Relaxed structures from a DFT study of an adlayer of atomic H on Hf/N-terminated HfN(100)

They can include metastable forms and reference structures, such as a clean host or a free molecule. Learned potentials proposed many of the starting structures, and made any amorphous part.

A slab (HHf40N40), relaxed in rev-vdW-DF2 with the first 40 atoms held:
81
Lattice="10.1277 0 0 0 10.1277 0 0 0 22.5" pbc="T T F"
N 0.01 0 6
Hf 5.074 0 6
N 3.048 1.013 6
Hf 8.112 1.013 6
Hf 1.023 2.026 6
N 6.087 2.026 6
Hf 4.061 3.038 6
N 9.125 3.038 6
N 2.035 4.051 6
Hf 7.099 4.051 6
Hf 0.01 5.064 6
N 5.074 5.064 6
Hf 3.048 6.077 6
N 8.112 6.077 6
N 1.023 7.089 6
Hf 6.087 7.089 6
N 4.061 8.102 6
Hf 9.125 8.102 6
Hf 2.035 9.115 6
N 7.099 9.115 6
Hf 0.01 0 8.265
N 5.074 0 8.265
Hf 3.048 1.013 8.265
N 8.112 1.013 8.265
N 1.023 2.026 8.265
Hf 6.087 2.026 8.265
N 4.061 3.038 8.265
Hf 9.125 3.038 8.265
Hf 2.035 4.051 8.265
N 7.099 4.051 8.265
N 0.01 5.064 8.265
Hf 5.074 5.064 8.265
N 3.048 6.077 8.265
Hf 8.112 6.077 8.265
Hf 1.023 7.089 8.265
N 6.087 7.089 8.265
Hf 4.061 8.102 8.265
N 9.125 8.102 8.265
N 2.035 9.115 8.265
Hf 7.099 9.115 8.265
Hf 8.126 1.038 10.532
Hf 0.997 2.039 10.532
Hf 4.061 3.038 10.531
Hf 7.125 4.037 10.532
Hf 10.124 5.038 10.532
Hf 3.045 6.078 10.53
Hf 6.086 7.085 10.53
Hf 9.125 8.102 10.531
Hf 2.037 9.119 10.53
Hf 5.078 10.126 10.53
N 0.009 0.002 10.56
N 3.042 1.018 10.557
N 6.089 2.026 10.56
N 9.125 3.038 10.556
N 2.034 4.051 10.56
N 5.081 5.059 10.557
N 8.113 6.075 10.56
N 1.018 7.083 10.557
N 4.061 8.102 10.551
N 7.105 9.122 10.557
Hf 3.051 1.01 12.706
Hf 6.083 2.024 12.715
Hf 2.039 4.052 12.715
Hf 5.071 5.067 12.706
Hf 8.111 6.08 12.715
Hf 1.026 7.092 12.706
Hf 4.061 8.102 12.711
Hf 7.097 9.112 12.706
Hf 0.011 10.124 12.715
N 8.108 1.005 12.822
N 1.031 2.021 12.822
N 7.091 4.056 12.822
N 0.015 5.072 12.822
N 5.078 -0.001 12.854
N 4.061 3.038 12.853
Hf 9.125 3.038 12.938
N 3.044 6.078 12.854
N 6.086 7.085 12.854
N 9.125 8.102 12.853
N 2.037 9.119 12.854
H 9.126 3.039 14.846

A slab (HHf40N40), relaxed in rev-vdW-DF2 with the first 40 atoms held:
81
Lattice="10.1277 0 0 0 10.1277 0 0 0 22.5" pbc="T T F"
N 0.01 0 6
Hf 5.074 0 6
N 3.048 1.013 6
Hf 8.112 1.013 6
Hf 1.023 2.026 6
N 6.087 2.026 6
Hf 4.061 3.038 6
N 9.125 3.038 6
N 2.035 4.051 6
Hf 7.099 4.051 6
Hf 0.01 5.064 6
N 5.074 5.064 6
Hf 3.048 6.077 6
N 8.112 6.077 6
N 1.023 7.089 6
Hf 6.087 7.089 6
N 4.061 8.102 6
Hf 9.125 8.102 6
Hf 2.035 9.115 6
N 7.099 9.115 6
Hf 0.01 0 8.265
N 5.074 0 8.265
Hf 3.048 1.013 8.265
N 8.112 1.013 8.265
N 1.023 2.026 8.265
Hf 6.087 2.026 8.265
N 4.061 3.038 8.265
Hf 9.125 3.038 8.265
Hf 2.035 4.051 8.265
N 7.099 4.051 8.265
N 0.01 5.064 8.265
Hf 5.074 5.064 8.265
N 3.048 6.077 8.265
Hf 8.112 6.077 8.265
Hf 1.023 7.089 8.265
N 6.087 7.089 8.265
Hf 4.061 8.102 8.265
N 9.125 8.102 8.265
N 2.035 9.115 8.265
Hf 7.099 9.115 8.265
Hf 5.086 -0.001 10.533
Hf 8.119 1.028 10.539
Hf 1.02 2.039 10.509
Hf 4.051 3.047 10.537
Hf 7.109 4.042 10.538
Hf 0.013 5.05 10.509
Hf 3.041 6.061 10.539
Hf 6.074 7.09 10.532
N 4.058 8.099 10.548
Hf 9.116 8.107 10.52
Hf 2.044 9.11 10.52
N 7.103 9.118 10.548
N 0.018 0.003 10.556
N 3.047 1.014 10.557
N 6.087 2.029 10.565
N 9.129 3.042 10.611
N 2.032 4.048 10.609
N 5.074 5.06 10.565
N 8.113 6.076 10.557
N 1.015 7.086 10.557
Hf 3.064 1.002 12.703
N 1.054 1.938 12.713
Hf 6.109 2.028 12.723
Hf 5.052 5.062 12.723
N 10.105 5.152 12.713
Hf 8.096 6.088 12.703
Hf 1.026 7.098 12.702
Hf 4.065 8.101 12.705
Hf 7.095 9.117 12.705
Hf 0.007 10.119 12.702
Hf 9.207 3.067 12.844
Hf 1.955 4.022 12.847
N 9.123 8.106 12.845
N 2.038 9.111 12.845
N 5.082 0.003 12.859
N 8.131 1.02 12.862
N 4.053 3.03 12.858
N 7.108 4.059 12.857
N 3.03 6.07 12.862
N 6.079 7.087 12.859
H 0.531 3.55 14.41

A slab (H4Hf40N40), relaxed in rev-vdW-DF2 with the first 40 atoms held:
84
Lattice="10.1277 0 0 0 10.1277 0 0 0 22.5" pbc="T T F"
N 0.01 0 6
Hf 5.074 0 6
N 3.048 1.013 6
Hf 8.112 1.013 6
Hf 1.023 2.026 6
N 6.087 2.026 6
Hf 4.061 3.038 6
N 9.125 3.038 6
N 2.035 4.051 6
Hf 7.099 4.051 6
Hf 0.01 5.064 6
N 5.074 5.064 6
Hf 3.048 6.077 6
N 8.112 6.077 6
N 1.023 7.089 6
Hf 6.087 7.089 6
N 4.061 8.102 6
Hf 9.125 8.102 6
Hf 2.035 9.115 6
N 7.099 9.115 6
Hf 0.01 0 8.265
N 5.074 0 8.265
Hf 3.048 1.013 8.265
N 8.112 1.013 8.265
N 1.023 2.026 8.265
Hf 6.087 2.026 8.265
N 4.061 3.038 8.265
Hf 9.125 3.038 8.265
Hf 2.035 4.051 8.265
N 7.099 4.051 8.265
N 0.01 5.064 8.265
Hf 5.074 5.064 8.265
N 3.048 6.077 8.265
Hf 8.112 6.077 8.265
Hf 1.023 7.089 8.265
N 6.087 7.089 8.265
Hf 4.061 8.102 8.265
N 9.125 8.102 8.265
N 2.035 9.115 8.265
Hf 7.099 9.115 8.265
Hf 5.074 0 10.526
Hf 8.078 1.029 10.52
Hf 1.039 2.06 10.52
Hf 4.068 3.037 10.527
Hf 7.101 4.058 10.527
Hf 0.01 5.064 10.526
Hf 3.047 6.07 10.527
Hf 6.08 7.091 10.527
Hf 9.109 8.068 10.52
Hf 2.07 9.099 10.52
N 0.01 0 10.579
N 3.048 1.013 10.573
N 6.082 2.03 10.563
N 9.125 3.038 10.573
N 2.04 4.056 10.563
N 5.074 5.064 10.589
N 8.108 6.072 10.563
N 1.023 7.09 10.573
N 4.066 8.098 10.563
N 7.1 9.115 10.573
Hf 0.01 0 12.696
Hf 3.046 1.013 12.729
Hf 9.125 3.036 12.729
Hf 5.074 5.064 12.744
Hf 1.023 7.092 12.729
Hf 7.102 9.115 12.729
N 5.074 0 12.789
N 8.119 1.008 12.815
N 1.018 2.019 12.815
N 4.064 3.041 12.794
N 7.097 4.054 12.794
N 0.01 5.064 12.789
N 3.051 6.074 12.794
N 6.084 7.087 12.794
N 9.13 8.109 12.815
N 2.029 9.12 12.815
Hf 6.093 2.02 12.947
Hf 2.03 4.045 12.947
Hf 8.118 6.083 12.947
Hf 4.055 8.108 12.947
H 6.111 2.008 14.831
H 2.018 4.027 14.831
H 8.13 6.102 14.831
H 4.036 8.12 14.831

A slab (H4Hf40N40), relaxed in rev-vdW-DF2 with the first 40 atoms held:
84
Lattice="10.1277 0 0 0 10.1277 0 0 0 22.5" pbc="T T F"
N 0.01 0 6
Hf 5.074 0 6
N 3.048 1.013 6
Hf 8.112 1.013 6
Hf 1.023 2.026 6
N 6.087 2.026 6
Hf 4.061 3.038 6
N 9.125 3.038 6
N 2.035 4.051 6
Hf 7.099 4.051 6
Hf 0.01 5.064 6
N 5.074 5.064 6
Hf 3.048 6.077 6
N 8.112 6.077 6
N 1.023 7.089 6
Hf 6.087 7.089 6
N 4.061 8.102 6
Hf 9.125 8.102 6
Hf 2.035 9.115 6
N 7.099 9.115 6
Hf 0.01 0 8.265
N 5.074 0 8.265
Hf 3.048 1.013 8.265
N 8.112 1.013 8.265
N 1.023 2.026 8.265
Hf 6.087 2.026 8.265
N 4.061 3.038 8.265
Hf 9.125 3.038 8.265
Hf 2.035 4.051 8.265
N 7.099 4.051 8.265
N 0.01 5.064 8.265
Hf 5.074 5.064 8.265
N 3.048 6.077 8.265
Hf 8.112 6.077 8.265
Hf 1.023 7.089 8.265
N 6.087 7.089 8.265
Hf 4.061 8.102 8.265
N 9.125 8.102 8.265
N 2.035 9.115 8.265
Hf 7.099 9.115 8.265
Hf 5.073 0 10.523
Hf 8.092 1.049 10.525
Hf 0.993 2.036 10.522
Hf 4.089 3.028 10.522
Hf 7.118 4.014 10.525
Hf 0.009 5.064 10.523
Hf 3.029 6.113 10.525
Hf 6.057 7.1 10.522
Hf 9.153 8.092 10.522
Hf 2.054 9.078 10.525
N 0.009 0 10.585
N 3.038 1.01 10.585
N 6.082 2.02 10.559
N 9.129 3.044 10.559
N 2.044 4.054 10.585
N 5.073 5.064 10.585
N 8.102 6.074 10.585
N 1.018 7.084 10.559
N 4.065 8.108 10.559
N 7.108 9.118 10.585
Hf 0.009 0 12.724
Hf 3.053 1.014 12.723
Hf 2.029 4.05 12.723
Hf 5.072 5.064 12.724
Hf 8.116 6.078 12.723
Hf 7.092 9.114 12.723
N 5.073 0 12.774
N 8.11 1.005 12.814
N 1.033 2.015 12.809
N 4.048 3.049 12.809
N 7.099 4.06 12.814
N 0.009 5.064 12.774
N 3.046 6.069 12.814
N 6.097 7.079 12.809
N 9.111 8.113 12.809
N 2.035 9.123 12.814
Hf 6.077 2.029 12.953
Hf 9.132 3.035 12.953
Hf 1.013 7.093 12.953
Hf 4.068 8.099 12.953
H 5.918 1.991 14.827
H 9.29 3.075 14.827
H 0.855 7.055 14.827
H 4.226 8.139 14.827

A slab (H4Hf40N40), relaxed in rev-vdW-DF2 with the first 40 atoms held:
84
Lattice="10.1277 0 0 0 10.1277 0 0 0 22.5" pbc="T T F"
N 0.01 0 6
Hf 5.074 0 6
N 3.048 1.013 6
Hf 8.112 1.013 6
Hf 1.023 2.026 6
N 6.087 2.026 6
Hf 4.061 3.038 6
N 9.125 3.038 6
N 2.035 4.051 6
Hf 7.099 4.051 6
Hf 0.01 5.064 6
N 5.074 5.064 6
Hf 3.048 6.077 6
N 8.112 6.077 6
N 1.023 7.089 6
Hf 6.087 7.089 6
N 4.061 8.102 6
Hf 9.125 8.102 6
Hf 2.035 9.115 6
N 7.099 9.115 6
Hf 0.01 0 8.265
N 5.074 0 8.265
Hf 3.048 1.013 8.265
N 8.112 1.013 8.265
N 1.023 2.026 8.265
Hf 6.087 2.026 8.265
N 4.061 3.038 8.265
Hf 9.125 3.038 8.265
Hf 2.035 4.051 8.265
N 7.099 4.051 8.265
N 0.01 5.064 8.265
Hf 5.074 5.064 8.265
N 3.048 6.077 8.265
Hf 8.112 6.077 8.265
Hf 1.023 7.089 8.265
N 6.087 7.089 8.265
Hf 4.061 8.102 8.265
N 9.125 8.102 8.265
N 2.035 9.115 8.265
Hf 7.099 9.115 8.265
Hf 8.125 1.043 10.52
Hf 0.997 2.036 10.522
Hf 4.076 3.076 10.522
Hf 7.107 4.055 10.524
Hf 0.015 5.064 10.528
Hf 3.054 6.103 10.535
Hf 6.044 7.067 10.525
Hf 9.151 8.087 10.522
Hf 2.047 9.071 10.524
Hf 5.06 10.101 10.514
N 3.043 1.016 10.582
N 6.082 2.021 10.572
N 9.125 3.049 10.555
N 2.039 4.056 10.588
N 5.075 5.064 10.566
N 8.106 6.08 10.586
N 1.023 7.08 10.567
N 4.061 8.103 10.562
N 7.104 9.111 10.582
N 0.017 10.122 10.571
Hf 0.005 0.003 12.719
Hf 3.052 1.011 12.71
Hf 6.09 2.029 12.717
Hf 2.032 4.046 12.736
Hf 8.116 6.074 12.733
Hf 7.096 9.12 12.71
N 5.082 0.017 12.788
N 8.104 1.005 12.816
N 1.034 2.019 12.818
N 4.054 3.031 12.808
N 7.106 4.055 12.782
N 0.011 5.061 12.789
N 3.045 6.077 12.814
N 6.096 7.085 12.809
N 9.11 8.106 12.805
N 2.031 9.12 12.805
Hf 9.127 3.024 12.941
Hf 5.075 5.054 12.961
Hf 1.013 7.097 12.962
Hf 4.071 8.12 12.964
H 9.131 2.992 14.826
H 5.133 4.888 14.832
H 0.841 7.083 14.833
H 4.193 8.36 14.822

A slab (H4Hf40N40), relaxed in rev-vdW-DF2 with the first 40 atoms held:
84
Lattice="10.1277 0 0 0 10.1277 0 0 0 22.5" pbc="T T F"
N 0.01 0 6
Hf 5.074 0 6
N 3.048 1.013 6
Hf 8.112 1.013 6
Hf 1.023 2.026 6
N 6.087 2.026 6
Hf 4.061 3.038 6
N 9.125 3.038 6
N 2.035 4.051 6
Hf 7.099 4.051 6
Hf 0.01 5.064 6
N 5.074 5.064 6
Hf 3.048 6.077 6
N 8.112 6.077 6
N 1.023 7.089 6
Hf 6.087 7.089 6
N 4.061 8.102 6
Hf 9.125 8.102 6
Hf 2.035 9.115 6
N 7.099 9.115 6
Hf 0.01 0 8.265
N 5.074 0 8.265
Hf 3.048 1.013 8.265
N 8.112 1.013 8.265
N 1.023 2.026 8.265
Hf 6.087 2.026 8.265
N 4.061 3.038 8.265
Hf 9.125 3.038 8.265
Hf 2.035 4.051 8.265
N 7.099 4.051 8.265
N 0.01 5.064 8.265
Hf 5.074 5.064 8.265
N 3.048 6.077 8.265
Hf 8.112 6.077 8.265
Hf 1.023 7.089 8.265
N 6.087 7.089 8.265
Hf 4.061 8.102 8.265
N 9.125 8.102 8.265
N 2.035 9.115 8.265
Hf 7.099 9.115 8.265
Hf 8.125 1.036 10.518
Hf 0.995 2.042 10.523
Hf 4.064 3.044 10.527
Hf 7.147 4.069 10.523
Hf 10.118 5.074 10.534
Hf 3.029 6.117 10.526
Hf 6.084 7.085 10.519
Hf 9.14 8.058 10.525
Hf 2.045 9.079 10.522
Hf 5.058 10.097 10.515
N 3.038 1.01 10.572
N 6.089 2.026 10.572
N 9.129 3.044 10.56
N 2.033 4.062 10.588
N 5.076 5.065 10.585
N 8.106 6.079 10.57
N 1.019 7.084 10.565
N 4.065 8.098 10.558
N 7.108 9.116 10.584
N 0.013 10.117 10.585
Hf 0.009 0.006 12.723
Hf 3.057 1.019 12.71
Hf 6.084 2.026 12.71
Hf 2.041 4.043 12.729
Hf 5.074 5.062 12.725
Hf 7.092 9.114 12.72
N 5.083 0.009 12.802
N 8.104 0.997 12.803
N 1.034 2.018 12.812
N 7.097 4.051 12.804
N 0.009 5.062 12.805
N 3.049 6.074 12.812
N 6.081 7.089 12.755
N 9.121 8.108 12.802
N 2.035 9.125 12.802
N 4.066 3.044 12.857
Hf 9.126 3.02 12.952
Hf 8.102 6.078 12.975
Hf 1.027 7.093 12.969
Hf 4.07 8.114 12.952
H 9.153 2.847 14.827
H 7.828 6.18 14.824
H 1.014 7.121 14.838
H 4.256 8.197 14.821

A slab (H8Hf40N40), relaxed in rev-vdW-DF2 with the first 40 atoms held:
88
Lattice="10.1277 0 0 0 10.1277 0 0 0 22.5" pbc="T T F"
N 0.01 0 6
Hf 5.074 0 6
N 3.048 1.013 6
Hf 8.112 1.013 6
Hf 1.023 2.026 6
N 6.087 2.026 6
Hf 4.061 3.038 6
N 9.125 3.038 6
N 2.035 4.051 6
Hf 7.099 4.051 6
Hf 0.01 5.064 6
N 5.074 5.064 6
Hf 3.048 6.077 6
N 8.112 6.077 6
N 1.023 7.089 6
Hf 6.087 7.089 6
N 4.061 8.102 6
Hf 9.125 8.102 6
Hf 2.035 9.115 6
N 7.099 9.115 6
Hf 0.01 0 8.265
N 5.074 0 8.265
Hf 3.048 1.013 8.265
N 8.112 1.013 8.265
N 1.023 2.026 8.265
Hf 6.087 2.026 8.265
N 4.061 3.038 8.265
Hf 9.125 3.038 8.265
Hf 2.035 4.051 8.265
N 7.099 4.051 8.265
N 0.01 5.064 8.265
Hf 5.074 5.064 8.265
N 3.048 6.077 8.265
Hf 8.112 6.077 8.265
Hf 1.023 7.089 8.265
N 6.087 7.089 8.265
Hf 4.061 8.102 8.265
N 9.125 8.102 8.265
N 2.035 9.115 8.265
Hf 7.099 9.115 8.265
Hf 8.087 0.995 10.512
Hf 1.051 1.995 10.521
Hf 4.029 3.015 10.541
Hf 7.041 4.027 10.509
Hf 0.037 5.038 10.473
Hf 3.078 6.073 10.504
Hf 6.075 7.146 10.504
Hf 9.114 8.158 10.495
Hf 2.077 9.129 10.521
Hf 5.065 10.125 10.52
N 9.114 3.042 10.597
N 2.028 4.041 10.571
N 8.117 6.073 10.591
N 1.021 7.087 10.591
N 4.069 8.091 10.632
N 7.11 9.128 10.645
N 3.04 1.006 10.663
N 6.068 2.027 10.673
N 5.074 5.077 10.651
N 0.015 10.125 10.668
N 6.193 7.093 12.642
N 5.053 10.092 12.619
N 8.156 1.095 12.655
N 0.996 2.055 12.72
N 4.025 3.115 12.72
Hf 9.087 3.057 12.7
N 2.994 6.071 12.702
Hf 8.123 6.084 12.677
Hf 1.042 7.067 12.683
N 9.15 8.05 12.72
N 2.026 9.017 12.678
N 0.006 5.064 12.787
Hf 2.012 4.024 12.916
N 7.051 4.044 12.872
Hf 5.051 5.12 12.868
Hf 0.006 0.007 13.025
Hf 5.973 1.939 13.016
Hf 3.031 0.846 13.229
Hf 4.231 8.101 13.176
Hf 7.135 9.234 13.158
H 6.589 0.624 14.397
H 4.537 1.499 14.429
H 4.672 6.451 14.415
H 1.407 0.415 14.477
H 5.742 8.617 14.466
H 3.586 9.487 14.5
H 8.722 9.686 14.46
H 2.039 3.937 14.811

A slab (H8Hf40N40), relaxed in rev-vdW-DF2 with the first 40 atoms held:
88
Lattice="10.1277 0 0 0 10.1277 0 0 0 22.5" pbc="T T F"
N 0.01 0 6
Hf 5.074 0 6
N 3.048 1.013 6
Hf 8.112 1.013 6
Hf 1.023 2.026 6
N 6.087 2.026 6
Hf 4.061 3.038 6
N 9.125 3.038 6
N 2.035 4.051 6
Hf 7.099 4.051 6
Hf 0.01 5.064 6
N 5.074 5.064 6
Hf 3.048 6.077 6
N 8.112 6.077 6
N 1.023 7.089 6
Hf 6.087 7.089 6
N 4.061 8.102 6
Hf 9.125 8.102 6
Hf 2.035 9.115 6
N 7.099 9.115 6
Hf 0.01 0 8.265
N 5.074 0 8.265
Hf 3.048 1.013 8.265
N 8.112 1.013 8.265
N 1.023 2.026 8.265
Hf 6.087 2.026 8.265
N 4.061 3.038 8.265
Hf 9.125 3.038 8.265
Hf 2.035 4.051 8.265
N 7.099 4.051 8.265
N 0.01 5.064 8.265
Hf 5.074 5.064 8.265
N 3.048 6.077 8.265
Hf 8.112 6.077 8.265
Hf 1.023 7.089 8.265
N 6.087 7.089 8.265
Hf 4.061 8.102 8.265
N 9.125 8.102 8.265
N 2.035 9.115 8.265
Hf 7.099 9.115 8.265
Hf 8.101 1.003 10.513
Hf 1.006 2.011 10.506
Hf 4.075 3.021 10.507
Hf 7.1 4.052 10.517
Hf 10.125 5.08 10.506
Hf 3.066 6.089 10.507
Hf 6.097 7.099 10.513
Hf 9.116 8.114 10.513
Hf 2.036 9.115 10.517
Hf 5.084 10.117 10.514
N 3.04 1.012 10.574
N 9.124 3.047 10.574
N 2.036 4.051 10.606
N 5.075 5.056 10.574
N 1.031 7.09 10.574
N 7.1 9.116 10.607
N 0.008 0.001 10.654
N 6.086 2.024 10.655
N 8.113 6.079 10.654
N 4.063 8.101 10.655
N 5.025 0.019 12.642
N 8.131 1.06 12.642
N 6.069 7.04 12.642
N 9.174 8.085 12.642
Hf 2.036 4.052 12.726
N 1.001 2.015 12.794
N 4.072 3.017 12.794
N 7.1 4.051 12.783
N 0 5.085 12.794
N 3.069 6.087 12.794
N 2.037 9.116 12.783
Hf 2.999 1.024 12.925
Hf 6.11 1.935 12.903
Hf 9.138 3.088 12.925
Hf 5.063 5.015 12.925
Hf 8.088 6.168 12.903
Hf 1.071 7.077 12.924
Hf 4.151 8.125 12.902
Hf 10.045 10.104 12.904
Hf 7.1 9.115 13.341
H 6.549 0.628 14.434
H 7.651 7.475 14.434
H 5.458 8.564 14.433
H 8.74 9.667 14.436
H 3.164 0.944 14.797
H 9.054 2.92 14.796
H 5.144 5.18 14.797
H 0.906 7.163 14.796

A slab (H8Hf40N40), relaxed in rev-vdW-DF2 with the first 40 atoms held:
88
Lattice="10.1277 0 0 0 10.1277 0 0 0 22.5" pbc="T T F"
N 0.01 0 6
Hf 5.074 0 6
N 3.048 1.013 6
Hf 8.112 1.013 6
Hf 1.023 2.026 6
N 6.087 2.026 6
Hf 4.061 3.038 6
N 9.125 3.038 6
N 2.035 4.051 6
Hf 7.099 4.051 6
Hf 0.01 5.064 6
N 5.074 5.064 6
Hf 3.048 6.077 6
N 8.112 6.077 6
N 1.023 7.089 6
Hf 6.087 7.089 6
N 4.061 8.102 6
Hf 9.125 8.102 6
Hf 2.035 9.115 6
N 7.099 9.115 6
Hf 0.01 0 8.265
N 5.074 0 8.265
Hf 3.048 1.013 8.265
N 8.112 1.013 8.265
N 1.023 2.026 8.265
Hf 6.087 2.026 8.265
N 4.061 3.038 8.265
Hf 9.125 3.038 8.265
Hf 2.035 4.051 8.265
N 7.099 4.051 8.265
N 0.01 5.064 8.265
Hf 5.074 5.064 8.265
N 3.048 6.077 8.265
Hf 8.112 6.077 8.265
Hf 1.023 7.089 8.265
N 6.087 7.089 8.265
Hf 4.061 8.102 8.265
N 9.125 8.102 8.265
N 2.035 9.115 8.265
Hf 7.099 9.115 8.265
Hf 5.097 0.005 10.523
Hf 8.116 1.029 10.513
Hf 1.014 2.071 10.53
Hf 4.052 3.057 10.53
Hf 7.088 4.059 10.514
Hf 0.024 5.02 10.502
Hf 3.037 6.041 10.49
Hf 6.081 7.099 10.511
Hf 9.115 8.086 10.497
Hf 2.065 9.113 10.515
N 6.102 2.024 10.648
N 9.106 3.042 10.636
N 2.04 4.04 10.585
N 5.061 5.082 10.63
N 8.115 6.072 10.623
N 1.018 7.09 10.625
N 7.108 9.117 10.577
N 0.024 10.113 10.61
N 3.049 1.022 10.66
N 4.069 8.101 10.66
N 6.978 4.114 12.648
N 0.029 5.05 12.61
N 2.985 6.047 12.589
N 8.17 0.97 12.711
N 0.958 1.99 12.682
N 4.126 3.027 12.677
N 6.174 7.099 12.707
Hf 0.01 10.117 12.711
N 5.071 0.029 12.84
Hf 8.093 6.044 12.835
Hf 1.05 6.996 12.842
N 9.151 8.068 12.803
Hf 3.057 1.091 12.877
Hf 6.176 2.076 12.866
Hf 4.089 8.088 12.865
N 2.055 9.11 12.856
Hf 7.119 9.098 12.922
Hf 4.919 5.148 13.011
Hf 9.081 3.167 13.182
Hf 1.993 4.048 13.363
H 4.47 6.74 14.335
H 7.502 2.562 14.413
H 8.519 4.778 14.372
H 2.611 2.326 14.463
H 3.615 4.591 14.48
H 1.455 5.765 14.456
H 0.407 3.526 14.553
H 7.135 9.085 14.815

A slab (H8Hf40N40), relaxed in rev-vdW-DF2 with the first 40 atoms held:
88
Lattice="10.1277 0 0 0 10.1277 0 0 0 22.5" pbc="T T F"
N 0.01 0 6
Hf 5.074 0 6
N 3.048 1.013 6
Hf 8.112 1.013 6
Hf 1.023 2.026 6
N 6.087 2.026 6
Hf 4.061 3.038 6
N 9.125 3.038 6
N 2.035 4.051 6
Hf 7.099 4.051 6
Hf 0.01 5.064 6
N 5.074 5.064 6
Hf 3.048 6.077 6
N 8.112 6.077 6
N 1.023 7.089 6
Hf 6.087 7.089 6
N 4.061 8.102 6
Hf 9.125 8.102 6
Hf 2.035 9.115 6
N 7.099 9.115 6
Hf 0.01 0 8.265
N 5.074 0 8.265
Hf 3.048 1.013 8.265
N 8.112 1.013 8.265
N 1.023 2.026 8.265
Hf 6.087 2.026 8.265
N 4.061 3.038 8.265
Hf 9.125 3.038 8.265
Hf 2.035 4.051 8.265
N 7.099 4.051 8.265
N 0.01 5.064 8.265
Hf 5.074 5.064 8.265
N 3.048 6.077 8.265
Hf 8.112 6.077 8.265
Hf 1.023 7.089 8.265
N 6.087 7.089 8.265
Hf 4.061 8.102 8.265
N 9.125 8.102 8.265
N 2.035 9.115 8.265
Hf 7.099 9.115 8.265
Hf 8.163 0.999 10.504
Hf 1.043 2.039 10.514
Hf 4.039 3.086 10.527
Hf 7.096 4.089 10.523
Hf 0.01 5.055 10.52
Hf 3.046 6.037 10.507
Hf 6.076 7.064 10.476
Hf 9.13 8.088 10.515
Hf 2.022 9.125 10.512
Hf 5.066 10.124 10.505
N 6.102 2.024 10.616
N 9.132 3.035 10.64
N 2.027 4.05 10.602
N 5.076 5.067 10.623
N 8.098 6.085 10.648
N 1.027 7.086 10.633
N 4.049 8.11 10.629
N 7.104 9.116 10.645
N 0.018 10.115 10.576
N 3.064 1.016 10.655
N 3.012 6.055 12.615
N 6.034 7.106 12.569
N 1.012 1.983 12.653
Hf 6.125 2.028 12.708
N 4.136 3.054 12.683
N 7.128 3.985 12.738
N 10.044 5.1 12.667
N 9.214 8.088 12.717
N 8.13 1.02 12.811
Hf 4.074 8.099 12.838
N 2.058 9.108 12.815
Hf 7.12 9.076 12.842
N 5.07 0.009 12.857
Hf 3.03 1.095 12.872
Hf 9.209 3.079 12.856
Hf 1.018 6.995 12.856
Hf 0.014 10.086 12.926
Hf 7.937 6.17 13.032
Hf 4.987 5.195 13.169
Hf 2.039 4.057 13.381
H 7.501 7.734 14.347
H 6.551 5.623 14.437
H 4.476 6.859 14.38
H 2.602 2.366 14.46
H 0.358 3.5 14.457
H 1.446 5.731 14.46
H 3.611 4.601 14.557
H 0.007 10.097 14.815

A slab (H10Hf40N40), relaxed in rev-vdW-DF2 with the first 40 atoms held:
90
Lattice="10.1277 0 0 0 10.1277 0 0 0 22.5" pbc="T T F"
N 0.01 0 6
Hf 5.074 0 6
N 3.048 1.013 6
Hf 8.112 1.013 6
Hf 1.023 2.026 6
N 6.087 2.026 6
Hf 4.061 3.038 6
N 9.125 3.038 6
N 2.035 4.051 6
Hf 7.099 4.051 6
Hf 0.01 5.064 6
N 5.074 5.064 6
Hf 3.048 6.077 6
N 8.112 6.077 6
N 1.023 7.089 6
Hf 6.087 7.089 6
N 4.061 8.102 6
Hf 9.125 8.102 6
Hf 2.035 9.115 6
N 7.099 9.115 6
Hf 0.01 0 8.265
N 5.074 0 8.265
Hf 3.048 1.013 8.265
N 8.112 1.013 8.265
N 1.023 2.026 8.265
Hf 6.087 2.026 8.265
N 4.061 3.038 8.265
Hf 9.125 3.038 8.265
Hf 2.035 4.051 8.265
N 7.099 4.051 8.265
N 0.01 5.064 8.265
Hf 5.074 5.064 8.265
N 3.048 6.077 8.265
Hf 8.112 6.077 8.265
Hf 1.023 7.089 8.265
N 6.087 7.089 8.265
Hf 4.061 8.102 8.265
N 9.125 8.102 8.265
N 2.035 9.115 8.265
Hf 7.099 9.115 8.265
Hf 8.071 0.98 10.523
Hf 1.036 1.987 10.502
Hf 4.068 2.998 10.527
Hf 7.064 4.057 10.51
Hf 0.018 5.083 10.496
Hf 3.07 6.084 10.501
Hf 6.085 7.148 10.521
Hf 9.134 8.131 10.515
Hf 2.07 9.132 10.535
N 0.004 0.004 10.638
N 3.039 1.015 10.615
N 9.108 3.048 10.604
N 2.028 4.035 10.629
N 5.079 5.073 10.631
N 1.044 7.085 10.631
N 4.059 8.089 10.594
N 7.112 9.122 10.617
Hf 5.056 10.106 10.555
N 6.079 2.025 10.666
N 8.119 6.088 10.65
N 0.918 2.04 12.649
N 3.023 5.975 12.64
N 6.108 7.097 12.626
N 2.013 9.113 12.643
N 8.134 1.088 12.673
N 4.093 3.105 12.671
Hf 9.07 3.071 12.692
N 9.242 8.085 12.667
N 5.045 10.086 12.655
Hf 2.047 3.948 12.834
N 0.026 5.074 12.846
Hf 5.066 5.13 12.839
Hf 8.122 6.175 12.847
Hf 1.138 7.087 12.841
N 7.078 4.083 12.86
Hf 10.121 0.009 12.998
Hf 5.976 1.865 13.033
Hf 2.985 0.976 13.349
Hf 4.074 8.094 13.344
Hf 7.119 9.094 13.349
H 2.439 2.685 14.431
H 4.623 6.376 14.424
H 7.71 7.412 14.442
H 2.387 7.48 14.433
H 1.335 0.473 14.476
H 6.594 0.567 14.475
H 4.572 1.558 14.472
H 8.756 9.661 14.47
H 5.609 8.574 14.566
H 3.515 9.601 14.57
